Relaxed structures from a DFT study of a Si dangling bond (backed by two N and one O) near the interface of Si4O5N2 on Si(001)

They can include metastable forms and reference structures, such as a clean host or a free molecule. Learned potentials proposed many of the starting structures, and made any amorphous part.

A reaction's end (FH6N22O54Si154, net moment 1 μB), relaxed in r2SCAN:
237
Lattice="11.5491 0 0 0 11.5491 0 -0.5436 -0.5228 28.8671" pbc="T T T"
O 10.909 7.281 0.163
O 3.304 11.325 0.325
O 0.396 11.35 0.3
Si 10.302 11.415 0.501
Si 9.299 3.839 0.568
O 5.152 6.022 0.593
Si 4.947 11.251 0.626
Si 2.195 3.557 0.656
Si 4.574 7.533 0.653
Si 5.195 3.282 0.827
Si 9.465 7.443 1.003
Si 2.273 7.586 1.011
Si 1.846 11.351 1.12
Si 9.56 1.786 1.811
O 5.55 8.068 1.845
Si 5.472 5.234 2.038
Si 1.792 5.525 2.021
Si 9.552 9.576 1.959
Si 5.485 1.455 2.135
Si 1.837 1.826 2.233
Si 9.378 5.512 2.228
Si 5.533 9.661 2.287
Si 1.818 9.42 2.376
Si 7.583 1.719 3.263
Si 11.352 1.858 3.411
Si 7.39 5.601 3.417
Si 11.403 5.558 3.426
Si 7.616 9.65 3.388
Si 3.648 5.559 3.504
Si 11.338 9.453 3.511
Si 3.696 1.723 3.63
Si 3.687 9.566 3.739
Si 7.495 3.647 4.734
Si 7.497 7.608 4.703
Si 7.582 -0.068 4.817
Si 11.354 7.497 4.811
Si 11.361 11.446 4.781
Si 3.697 3.685 4.914
Si 11.377 3.702 4.858
Si 3.697 7.512 4.872
Si 3.639 11.447 5.051
Si 9.405 7.531 6.135
Si 9.476 -0.107 6.191
Si 1.744 3.682 6.235
Si 5.642 3.671 6.215
Si 9.413 3.7 6.162
Si 1.734 7.533 6.185
Si 5.639 7.555 6.183
Si 5.656 11.425 6.22
Si 1.665 11.435 6.253
Si 9.417 5.629 7.539
Si 1.707 9.474 7.534
Si 9.443 9.478 7.508
Si 1.722 1.781 7.612
Si 5.624 1.766 7.592
Si 9.453 1.792 7.57
Si 1.743 5.628 7.576
Si 5.647 5.626 7.55
Si 5.616 9.481 7.55
Si 3.678 1.754 8.92
Si 7.535 1.761 8.942
Si 3.696 5.634 8.914
Si 7.531 5.631 8.947
Si 11.353 5.633 8.924
Si 3.647 9.497 8.869
Si 7.537 9.49 8.908
Si 11.355 9.486 8.902
Si 11.363 1.781 8.958
Si -0.176 -0.16 10.31
Si 3.658 -0.167 10.282
Si 7.523 -0.158 10.318
Si -0.176 3.698 10.293
Si 3.683 3.679 10.259
Si 7.52 3.684 10.274
Si -0.175 7.588 10.271
Si 3.659 7.598 10.252
Si 7.531 7.584 10.278
Si 9.435 3.648 11.615
Si 1.77 3.662 11.634
Si 5.596 3.689 11.628
Si 9.462 7.608 11.627
Si 5.582 7.663 11.608
Si 1.762 -0.168 11.685
Si 5.564 -0.157 11.661
Si 9.455 -0.152 11.681
Si 1.746 7.563 11.653
Si 9.48 5.617 12.842
Si 5.537 5.699 12.847
Si 5.561 1.762 13.015
Si 1.754 5.59 12.962
Si 1.744 1.759 13.058
Si 9.442 1.765 13.053
Si 1.802 9.465 13.078
Si 5.614 9.526 13.11
Si 9.447 9.496 13.072
Si 7.515 5.779 14.043
Si -0.214 5.441 14.25
Si 3.693 5.679 14.308
Si -0.187 1.713 14.44
Si 7.48 1.73 14.379
Si 3.672 1.815 14.436
Si -0.154 9.423 14.397
Si 3.712 9.463 14.527
Si 7.555 9.628 14.513
Si 7.329 3.862 15.288
Si -0.127 7.367 15.527
Si 7.528 7.553 15.591
Si 3.612 3.812 15.744
Si -0.191 -0.233 15.807
Si 3.73 -0.098 15.817
Si -0.262 3.616 15.839
Si 3.731 7.478 15.875
Si 7.622 -0.009 16.053
Si 9.068 3.863 16.75
Si 5.622 4.449 16.8
Si 9.486 7.089 16.775
Si 5.778 6.802 16.948
Si 1.681 6.885 16.93
Si 1.738 0.174 17.023
H 1.724 1.674 17.037
Si 1.707 4.375 17.067
Si 5.582 -0.041 17.304
N 9.286 5.433 17.411
Si 9.676 -0.038 17.479
O 8.306 2.768 17.789
O 1.359 7.849 18.23
O 5.384 10.101 18.195
O 6.037 3.956 18.349
N 5.658 1.344 18.429
N 9.771 7.636 18.416
O 10.232 1.116 18.539
O 6.28 6.976 18.507
O 9.467 10.235 18.462
Si 6.902 2.605 18.61
O 2.003 3.712 18.55
Si 9.698 6.009 18.947
Si 1.842 -0.055 19.358
Si 9.386 8.938 19.425
O 11.131 5.445 19.458
O 3.415 8.666 19.543
Si 4.432 9.935 19.528
N 3.568 -0.106 19.553
Si 1.805 8.379 19.686
Si 4.54 1.307 19.779
N 1.041 1.496 19.936
Si 7.134 7.06 19.886
Si 10.867 1.323 20.039
Si 1.919 3.04 20.029
N 7.798 8.662 20.017
O 7.391 2.323 20.119
N 8.481 5.921 20.123
N 1.19 9.993 20.063
N 3.481 2.515 20.578
O 1.354 7.107 20.68
O 7.557 -0.305 20.806
Si 0.441 5.708 20.816
O 10.372 9.029 20.764
O 5.406 9.707 20.799
O 10.616 -0.003 20.922
O 10.141 2.5 20.898
H 6.139 6.831 20.935
O 1.328 4.305 20.964
Si 7.009 9.74 21.067
Si 7.046 1.179 21.238
Si -0.098 10.192 21.193
N 5.361 1.137 21.347
Si 9.008 5.646 21.731
N 10.744 5.868 22.029
F 2.832 0.437 22.054
Si 3.897 1.633 22.063
O 8.614 4.156 22.223
Si 9.245 2.673 22.265
O 7.99 1.65 22.461
O 8.091 6.695 22.557
O 7.303 9.27 22.604
O 0.526 10.346 22.69
H 1.232 2.497 22.889
Si 7.221 7.816 23.32
O 5.633 7.427 23.37
O 3.927 2.01 23.636
O 10.162 2.455 23.568
Si 10.954 6.16 23.72
H 1.223 4.697 23.753
O 10.79 7.743 24.073
Si 1.003 10.88 24.175
H 7.068 4.381 24.334
N 0.856 5.461 24.309
O 3.219 8.094 24.345
O 2.503 -0.095 24.463
O 9.639 5.531 24.457
O 0.041 0.55 24.614
Si 4.7 7.515 24.692
Si 3.574 1.026 24.936
Si 10.482 1.669 24.941
N 7.829 7.749 24.922
N 0.867 9.477 25.142
N 7.102 4.953 25.166
Si 8.378 6.085 25.318
Si 10.896 8.75 25.347
O 4.926 0.282 25.426
O 4.594 6.029 25.376
O 9.781 9.914 25.434
O 9.204 0.925 25.604
Si 2.189 8.502 25.554
N 5.374 8.623 25.824
O 11.008 2.782 25.976
Si 1.343 5.547 25.966
Si 7.056 8.833 26.037
N 7.27 10.555 26.027
O 3.035 1.962 26.138
Si 5.728 5.147 26.167
O 1.803 7.074 26.22
Si 8.898 11.018 26.244
O 2.474 4.473 26.397
Si 5.935 -0.077 26.661
O 10.87 7.909 26.724
O 2.953 9.372 26.67
N 5.097 3.675 26.797
N 8.863 6.151 26.944
Si 3.403 3.294 27.019
N -0.001 5.251 27.009
Si 4.452 9.103 27.177
O 6.495 1.301 27.311
Si -0.396 3.611 27.349
O 6.288 6.038 27.416
Si 10.452 6.504 27.426
O 7.453 8.382 27.554
O 9.226 11.014 27.837
Si 6.079 2.757 27.931
Si 7.622 6.795 27.948
N 5.098 10.542 27.883
O 0.722 2.828 28.203
O 4.385 7.89 28.227
O 9.885 3.586 28.316
O 7.428 3.455 28.483
H 1.205 7.308 28.525
N 3.189 2.99 28.733

A reaction's end (FH6N22O54Si154, net moment 1 μB), relaxed in HSE06:
237
Lattice="11.5491 0 0 0 11.5491 0 -0.5436 -0.5228 28.8671" pbc="T T T"
O 10.916 7.274 0.164
O 0.388 11.347 0.323
O 3.296 11.31 0.334
Si 10.296 11.411 0.515
Si 2.211 3.546 0.649
Si 9.292 3.825 0.573
O 5.143 6.022 0.604
Si 4.938 11.242 0.613
Si 4.572 7.533 0.67
Si 5.181 3.277 0.804
Si 9.473 7.435 0.998
Si 2.273 7.576 1.032
Si 1.842 11.344 1.13
Si 9.565 1.781 1.827
O 5.552 8.067 1.855
Si 5.459 5.223 2.037
Si 1.804 5.51 2.032
Si 9.554 9.567 1.966
Si 5.481 1.454 2.123
Si 1.848 1.822 2.237
Si 9.372 5.505 2.228
Si 5.532 9.661 2.286
Si 1.815 9.415 2.387
Si 7.579 1.715 3.262
Si 11.36 1.857 3.417
Si 11.402 5.547 3.425
Si 7.383 5.594 3.419
Si 7.616 9.645 3.39
Si 3.649 5.555 3.516
Si 11.336 9.448 3.522
Si 3.705 1.719 3.634
Si 3.689 9.564 3.742
Si 7.495 3.642 4.737
Si 7.495 7.603 4.705
Si 7.582 -0.071 4.818
Si 11.354 7.488 4.813
Si 11.364 11.445 4.785
Si 3.702 3.68 4.921
Si 11.379 3.699 4.865
Si 3.699 7.511 4.878
Si 3.644 11.445 5.056
Si 9.405 7.527 6.137
Si 9.477 -0.107 6.192
Si 1.747 3.681 6.241
Si 5.646 3.669 6.223
Si 9.413 3.697 6.166
Si 1.734 7.53 6.188
Si 5.641 7.554 6.189
Si 5.66 11.424 6.224
Si 1.667 11.434 6.254
Si 9.418 5.627 7.544
Si 1.708 9.474 7.534
Si 9.445 9.477 7.508
Si 1.723 1.779 7.615
Si 5.628 1.764 7.598
Si 9.454 1.791 7.573
Si 1.746 5.628 7.582
Si 5.651 5.626 7.557
Si 5.619 9.481 7.554
Si 3.679 1.753 8.922
Si 7.538 1.76 8.947
Si 3.699 5.636 8.919
Si 11.354 5.634 8.93
Si 3.648 9.499 8.868
Si 7.541 9.492 8.911
Si 11.357 9.488 8.903
Si 11.364 1.78 8.962
Si 7.535 5.633 8.956
Si -0.174 -0.16 10.315
Si 3.66 -0.167 10.285
Si 7.527 -0.158 10.324
Si -0.173 3.697 10.298
Si 3.686 3.679 10.259
Si 7.525 3.683 10.28
Si -0.172 7.593 10.275
Si 3.66 7.604 10.252
Si 7.534 7.59 10.284
Si 9.44 3.647 11.624
Si 1.775 3.664 11.637
Si 5.598 3.687 11.627
Si 9.466 7.62 11.634
Si 5.581 7.674 11.608
Si 1.765 -0.167 11.69
Si 5.566 -0.155 11.664
Si 9.458 -0.15 11.688
Si 1.75 7.57 11.656
Si 9.483 5.624 12.837
Si 5.533 5.704 12.832
Si 5.565 1.763 13.018
Si 1.76 5.596 12.959
Si 1.752 1.761 13.061
Si 9.446 1.762 13.065
Si 1.807 9.47 13.088
Si 5.616 9.533 13.118
Si 9.45 9.507 13.089
Si 7.509 5.789 14.021
Si -0.21 5.455 14.243
Si 3.7 5.681 14.303
Si -0.174 1.717 14.445
Si 7.478 1.73 14.388
Si 3.678 1.819 14.442
Si -0.146 9.434 14.412
Si 3.716 9.471 14.539
Si 7.552 9.64 14.529
Si 7.324 3.877 15.266
Si -0.126 7.373 15.535
Si 7.522 7.548 15.578
Si 3.616 3.819 15.741
Si -0.161 -0.222 15.828
Si 3.747 -0.086 15.836
Si -0.267 3.632 15.82
Si 3.741 7.474 15.868
Si 7.609 0.002 16.082
Si 9.059 3.87 16.729
Si 5.63 4.445 16.796
Si 9.474 7.08 16.765
Si 5.784 6.795 16.948
Si 1.693 6.892 16.926
H 1.738 1.711 17.043
Si 1.699 4.389 17.043
Si 1.77 0.214 17.054
Si 5.563 -0.023 17.372
N 9.285 5.43 17.418
Si 9.688 -0.013 17.475
O 8.278 2.729 17.701
O 1.408 7.854 18.234
O 6.052 3.932 18.333
O 5.305 10.138 18.265
N 9.739 7.652 18.398
O 10.283 1.148 18.522
N 5.626 1.333 18.507
O 1.957 3.712 18.526
O 6.289 6.979 18.503
O 9.462 10.266 18.46
Si 6.906 2.574 18.59
Si 9.689 6.029 18.947
Si 1.867 -0.037 19.399
Si 9.364 8.958 19.405
O 11.126 5.491 19.464
O 3.409 8.688 19.625
Si 4.417 9.957 19.633
Si 1.802 8.398 19.697
N 3.553 -0.09 19.781
Si 4.529 1.325 19.917
Si 7.133 7.075 19.886
Si 10.878 1.351 20.029
N 1.078 1.519 20.02
O 7.539 2.296 20.044
Si 1.958 3.119 20.028
N 7.783 8.684 20.012
N 1.17 10.012 20.047
N 8.481 5.943 20.129
N 3.513 2.611 20.565
O 1.334 7.151 20.694
O 10.352 9.049 20.739
O 7.54 -0.299 20.822
Si 0.436 5.75 20.821
O 10.611 0.018 20.886
O 10.211 2.531 20.915
O 1.356 4.373 20.942
H 6.134 6.85 20.932
O 5.415 9.72 20.874
Si 7.02 9.746 21.099
Si 7.138 1.222 21.205
Si -0.123 10.205 21.169
N 5.469 1.365 21.376
H 1.211 1.58 21.718
Si 9.015 5.659 21.733
N 10.744 5.893 22.032
Si 4.429 2.544 22.111
O 8.657 4.16 22.217
Si 9.316 2.692 22.284
O 8.076 1.657 22.434
F 1.303 1.867 22.623
O 8.083 6.69 22.559
O 7.341 9.265 22.619
O 0.495 10.377 22.661
Si 7.227 7.812 23.329
O 5.64 7.436 23.365
O 3.93 1.975 23.55
O 10.187 2.45 23.605
Si 10.951 6.158 23.727
H 1.107 4.592 23.787
O 10.798 7.733 24.098
Si 1 10.888 24.147
O 2.52 -0.1 24.284
H 7.083 4.372 24.343
N 0.841 5.425 24.297
O 3.233 8.075 24.327
O 9.628 5.531 24.444
O 0.034 0.501 24.699
Si 4.71 7.504 24.688
Si 3.587 1.007 24.82
N 7.823 7.74 24.929
Si 10.492 1.646 24.97
N 0.884 9.47 25.103
N 7.113 4.945 25.173
Si 8.381 6.084 25.319
O 4.908 0.237 25.371
O 4.614 6.02 25.37
Si 10.914 8.75 25.363
Si 2.193 8.479 25.523
O 9.783 9.892 25.472
O 9.197 0.908 25.611
N 5.371 8.607 25.829
Si 1.339 5.519 25.948
O 10.995 2.76 26.012
Si 7.05 8.823 26.045
N 7.264 10.541 26.032
O 3.061 1.933 26.054
Si 5.738 5.137 26.168
O 1.799 7.048 26.177
Si 8.892 11.006 26.261
O 2.464 4.435 26.367
Si 5.903 -0.096 26.624
O 10.907 7.906 26.737
O 2.944 9.338 26.654
N 5.096 3.665 26.781
N 8.88 6.161 26.938
Si 3.402 3.252 26.967
N 0.006 5.239 27.012
Si 4.439 9.086 27.175
O 6.448 1.285 27.274
Si -0.404 3.607 27.367
O 6.306 6.014 27.423
Si 10.469 6.503 27.428
O 7.445 8.369 27.558
Si 6.068 2.737 27.912
Si 7.634 6.787 27.943
N 5.074 10.534 27.866
O 9.212 11.011 27.855
O 0.7 2.822 28.231
O 4.373 7.891 28.243
O 9.879 3.606 28.336
O 7.428 3.397 28.481
H 1.218 7.283 28.538
N 3.186 2.961 28.691

A reaction's end (FH6N22O54Si154, net moment 1 μB), relaxed in HSE06:
237
Lattice="11.5491 0 0 0 11.5491 0 -0.5436 -0.5228 28.8671" pbc="T T T"
O 10.911 7.27 0.159
O 3.299 11.318 0.344
O 0.39 11.35 0.327
Si 10.299 11.413 0.524
Si 9.3 3.826 0.573
O 5.151 6.029 0.614
Si 4.939 11.246 0.634
Si 2.196 3.562 0.663
Si 4.573 7.537 0.678
Si 5.181 3.289 0.832
Si 9.472 7.439 0.999
Si 2.273 7.582 1.039
Si 1.843 11.35 1.137
Si 9.564 1.784 1.831
O 5.549 8.072 1.865
Si 1.797 5.521 2.043
Si 9.556 9.569 1.971
Si 5.48 1.458 2.137
Si 5.466 5.236 2.052
Si 1.842 1.829 2.242
Si 9.381 5.509 2.227
Si 5.531 9.663 2.301
Si 1.816 9.421 2.394
Si 7.58 1.718 3.268
Si 11.357 1.859 3.422
Si 7.393 5.597 3.423
Si 11.402 5.555 3.436
Si 7.618 9.648 3.396
Si 3.649 5.56 3.522
Si 11.337 9.451 3.526
Si 3.699 1.723 3.64
Si 3.687 9.567 3.751
Si 7.496 3.644 4.74
Si 7.499 7.605 4.707
Si 7.583 -0.069 4.822
Si 11.354 7.493 4.82
Si 11.363 11.447 4.788
Si 3.701 3.684 4.924
Si 11.378 3.702 4.868
Si 3.698 7.514 4.883
Si 3.641 11.449 5.061
Si 9.405 7.53 6.14
Si 9.477 -0.106 6.195
Si 1.746 3.682 6.242
Si 5.646 3.67 6.222
Si 9.413 3.698 6.167
Si 1.734 7.532 6.192
Si 5.642 7.554 6.188
Si 5.66 11.425 6.224
Si 1.665 -0.114 6.259
Si 9.418 5.628 7.542
Si 1.708 9.474 7.537
Si 9.444 9.478 7.509
Si 1.723 1.781 7.615
Si 5.627 1.765 7.596
Si 9.454 1.792 7.573
Si 1.745 5.628 7.581
Si 5.649 5.626 7.554
Si 5.619 9.481 7.553
Si 3.68 1.753 8.92
Si 7.537 1.759 8.945
Si 3.699 5.635 8.916
Si 7.533 5.632 8.949
Si 11.354 5.633 8.925
Si 3.649 9.497 8.869
Si 7.54 9.491 8.909
Si 11.357 9.487 8.902
Si 11.364 1.781 8.96
Si -0.174 -0.16 10.31
Si 3.66 -0.167 10.282
Si 7.526 -0.159 10.319
Si -0.174 3.699 10.292
Si 3.686 3.679 10.257
Si 7.522 3.684 10.273
Si -0.174 7.589 10.269
Si 3.66 7.599 10.251
Si 7.533 7.585 10.278
Si 9.438 3.649 11.612
Si 1.772 3.663 11.63
Si 5.599 3.687 11.623
Si 1.747 7.564 11.649
Si 9.464 7.611 11.624
Si 5.584 7.665 11.604
Si 1.764 -0.168 11.684
Si 5.566 -0.158 11.659
Si 9.458 -0.152 11.68
Si 9.484 5.618 12.835
Si 5.539 5.698 12.836
Si 5.564 1.762 13.01
Si 9.445 1.767 13.048
Si 1.757 5.593 12.955
Si 1.746 1.761 13.052
Si 1.803 9.465 13.075
Si 5.616 9.526 13.106
Si 9.449 9.497 13.07
Si 7.516 5.78 14.028
Si -0.21 5.444 14.242
Si 3.698 5.678 14.296
Si -0.184 1.718 14.432
Si 7.483 1.73 14.371
Si 3.674 1.815 14.427
Si -0.153 9.425 14.394
Si 3.713 9.461 14.52
Si 7.556 9.63 14.509
Si 7.333 3.866 15.274
Si -0.124 7.368 15.523
Si 7.532 7.548 15.576
Si 3.615 3.814 15.73
Si -0.192 -0.226 15.797
Si 3.727 -0.096 15.807
Si -0.261 3.623 15.827
Si 3.741 7.472 15.861
Si 7.619 -0.006 16.046
Si 9.068 3.867 16.741
Si 5.625 4.45 16.782
Si 9.485 7.082 16.766
Si 5.787 6.8 16.939
Si 1.692 6.88 16.915
Si 1.737 0.191 17.008
H 1.723 1.691 17.003
Si 1.712 4.376 17.051
Si 5.574 -0.034 17.297
N 9.29 5.432 17.41
Si 9.675 -0.033 17.47
O 8.298 2.765 17.763
O 1.386 7.838 18.22
O 5.378 10.113 18.186
O 6.035 3.951 18.327
N 5.65 1.351 18.414
N 9.757 7.64 18.401
O 9.464 10.235 18.441
O 10.229 1.113 18.537
O 2.002 3.717 18.535
O 6.295 6.979 18.494
Si 6.898 2.603 18.59
Si 9.694 6.018 18.943
Si 1.843 -0.045 19.344
Si 9.386 8.945 19.41
N 3.567 -0.096 19.538
O 11.125 5.463 19.459
O 3.422 8.676 19.542
Si 4.432 9.948 19.521
Si 1.816 8.381 19.674
Si 4.536 1.316 19.766
N 1.041 1.503 19.918
Si 7.14 7.072 19.877
Si 10.87 1.32 20.032
Si 1.917 3.049 20.013
N 7.801 8.674 20.011
N 1.198 9.996 20.043
O 7.392 2.316 20.095
N 8.484 5.936 20.123
N 3.476 2.52 20.568
O 1.358 7.116 20.67
O 10.382 9.035 20.738
O 7.555 -0.301 20.822
Si 0.442 5.722 20.81
O 5.408 9.721 20.787
O 10.634 -0.007 20.911
O 10.144 2.482 20.907
O 1.326 4.315 20.945
H 6.138 6.849 20.922
Si 7.007 9.744 21.066
Si 7.042 1.187 21.223
Si -0.085 10.188 21.178
N 5.359 1.152 21.326
Si 9.012 5.655 21.729
F 2.836 0.445 22.044
N 10.749 5.886 22.027
Si 3.899 1.637 22.051
O 8.637 4.16 22.21
Si 9.243 2.671 22.265
O 7.971 1.671 22.449
O 8.08 6.691 22.557
O 7.29 9.26 22.597
O 0.535 10.335 22.678
H 1.275 2.611 23.021
Si 7.209 7.811 23.317
O 5.623 7.426 23.374
O 3.939 1.999 23.626
O 10.136 2.437 23.581
H 1.257 4.753 23.729
Si 10.948 6.17 23.72
O 10.778 7.748 24.083
Si 1 10.872 24.165
H 7.071 4.374 24.346
N 0.845 5.468 24.313
O 9.631 5.54 24.446
O 3.219 8.08 24.356
O 2.49 -0.082 24.457
O 0.023 0.529 24.599
Si 4.7 7.509 24.701
Si 3.576 1.023 24.928
Si 10.474 1.649 24.947
N 7.814 7.748 24.919
N 0.87 9.47 25.135
N 7.106 4.952 25.172
Si 8.375 6.091 25.312
O 4.915 0.266 25.427
O 4.606 6.025 25.383
Si 10.899 8.746 25.36
O 9.778 9.899 25.473
O 9.206 0.907 25.625
Si 2.187 8.489 25.559
N 5.367 8.617 25.836
O 11.013 2.753 25.985
Si 1.337 5.541 25.967
Si 7.048 8.829 26.042
N 7.264 10.55 26.044
O 3.051 1.968 26.127
Si 5.737 5.146 26.176
O 1.802 7.063 26.228
Si 8.893 11.007 26.272
O 2.47 4.467 26.391
Si 5.92 -0.086 26.667
O 10.89 7.896 26.728
O 2.948 9.356 26.677
N 5.099 3.679 26.806
N 8.867 6.159 26.935
Si 3.405 3.297 27.017
N -0.008 5.236 27.003
Si 4.444 9.095 27.19
O 6.465 1.295 27.315
Si -0.404 3.597 27.349
O 6.299 6.029 27.426
Si 10.456 6.496 27.424
O 7.451 8.376 27.553
Si 6.067 2.75 27.941
Si 7.631 6.794 27.944
N 5.086 10.536 27.892
O 9.215 11.009 27.864
O 0.708 2.836 28.225
O 9.869 3.571 28.304
O 4.377 7.895 28.252
O 7.419 3.424 28.509
H 1.209 7.288 28.55
N 3.183 2.997 28.73
